Relaxed point defects in La4YBiAu2 (P212121)

Each is one defect in a periodic cell, named by the atoms that it adds and removes. Nearby atoms may have rearranged, and its site needn't be the most stable one. Unless it was free, the lattice is the bulk crystal's, which may come from another functional.

One Bi vacancy (Au16Bi7La32Y8, net moment 7.5 μB), relaxed in r2SCAN+rVV10:
63
Lattice="0 9.1992 -8.255 0 18.3983 0 13.0314 18.3983 -16.5099" pbc="T T T"
La 13.013 34.562 -22.998
La 12.126 32.629 -20.125
Y 12.208 36.437 -20.123
La 12.004 23.492 -20.049
Y 11.78 27.201 -19.953
Au 12.825 29.888 -19.24
Au 12.849 39.146 -19.205
Bi 8.842 23.026 -19.113
Bi 8.867 32.211 -19.121
Au 8.803 27.501 -18.962
Au 8.675 36.743 -19.004
La 10.401 20.431 -17.299
La 10.42 29.694 -17.253
La 10.243 34.828 -17.186
La 10.041 25.53 -17.047
La 7.474 22.529 -15.952
Y 7.453 27.993 -15.98
La 7.52 31.73 -15.971
Y 7.421 18.759 -15.901
Au 6.758 25.285 -15.134
Bi 10.81 22.875 -14.976
Bi 10.825 32.244 -15.002
Au 6.529 34.47 -15.019
Au 10.911 18.412 -14.812
Au 10.961 27.662 -14.84
Au 6.264 20.566 -13.779
Au 6.345 29.871 -13.821
La 4.628 17.989 -13.395
La 9.028 16.289 -13.275
La 9.198 25.526 -13.165
La 9.412 20.432 -13.104
La 9.485 29.577 -13.081
Y 5.303 32.546 -13.033
Y 5.706 23.37 -12.856
La 5.586 27.101 -12.932
La 2.897 21.135 -11.641
La 2.67 25.091 -11.62
La 2.868 30.182 -11.616
La 2.497 15.78 -11.388
La 6.614 20.513 -10.739
La 6.583 29.86 -10.703
La 6.459 16.095 -10.173
Au 4.559 22.921 -9.953
Au 4.488 13.777 -9.934
Bi 4.163 18.414 -9.889
La 6.594 25.305 -9.937
Bi 4.258 27.665 -9.682
La 0.991 18.898 -8.858
Y 0.808 22.627 -8.761
La 1.019 28.103 -8.78
Y 0.789 13.403 -8.668
La 3.566 24.862 -7.857
La 3.923 11.92 -7.493
La 3.681 15.796 -7.534
La 3.915 20.886 -7.496
La 0.189 25.516 -6.389
La 0.22 11.23 -5.819
Au 2.072 13.843 -5.762
La 0.188 20.888 -5.819
Bi 2.348 18.398 -5.651
Au 2.283 23.15 -5.74
Au 0.272 16.145 -1.411
Au 0.031 6.941 -1.335
